Relaxed point defects in MgIrCu (Imma)

Each is one defect in a periodic cell, named by the atoms that it adds and removes. Nearby atoms may have rearranged, and its site needn't be the most stable one. Unless it was free, the lattice is the bulk crystal's, which may come from another functional.

One Mg vacancy (Cu16Ir16Mg15), relaxed in PBEsol:
47
Lattice="9.6873 0 0 -4.8436 5.1734 -7.1266 4.8436 5.1734 7.1266" pbc="T T T"
Ir 4.844 5.168 -7.099
Cu -3.619 6.467 -5.332
Cu 3.619 6.467 -5.332
Mg 0 3.898 -4.486
Mg 4.844 4.015 -4.398
Ir -2.342 5.179 -3.597
Ir 2.342 5.179 -3.597
Ir 2.437 2.596 -3.546
Ir 7.251 2.596 -3.546
Mg 0 6.467 -2.622
Cu 1.213 3.881 -1.763
Cu 3.63 3.942 -1.79
Cu 6.058 3.942 -1.79
Cu 8.474 3.881 -1.763
Cu 3.63 8.991 -1.79
Cu 6.058 8.991 -1.79
Cu 1.213 9.053 -1.763
Cu 8.474 9.053 -1.763
Mg 2.584 6.467 -1.054
Mg 7.103 6.467 -1.054
Mg 2.425 1.293 -0.919
Mg 7.263 1.293 -0.919
Ir 4.844 2.601 -0.054
Ir 9.687 2.592 0.027
Ir 9.687 5.187 0.002
Ir 9.687 7.746 0.002
Ir 4.844 5.169 0.06
Ir 4.844 7.764 0.06
Mg 2.405 3.912 0.917
Mg 7.282 3.912 0.917
Mg 2.405 9.022 0.917
Mg 7.282 9.022 0.917
Cu 3.635 1.293 1.707
Cu 6.052 1.293 1.707
Cu 3.628 6.467 1.821
Cu 6.059 6.467 1.821
Cu 8.478 6.467 1.791
Cu 10.896 6.467 1.791
Mg 4.844 3.862 2.641
Mg 9.687 3.745 2.729
Ir 2.502 2.581 3.529
Ir 7.185 2.581 3.529
Ir 7.28 5.164 3.581
Ir 12.094 5.164 3.581
Mg 4.844 6.467 4.494
Mg 9.687 6.467 4.461
Ir 9.687 5.159 7.072
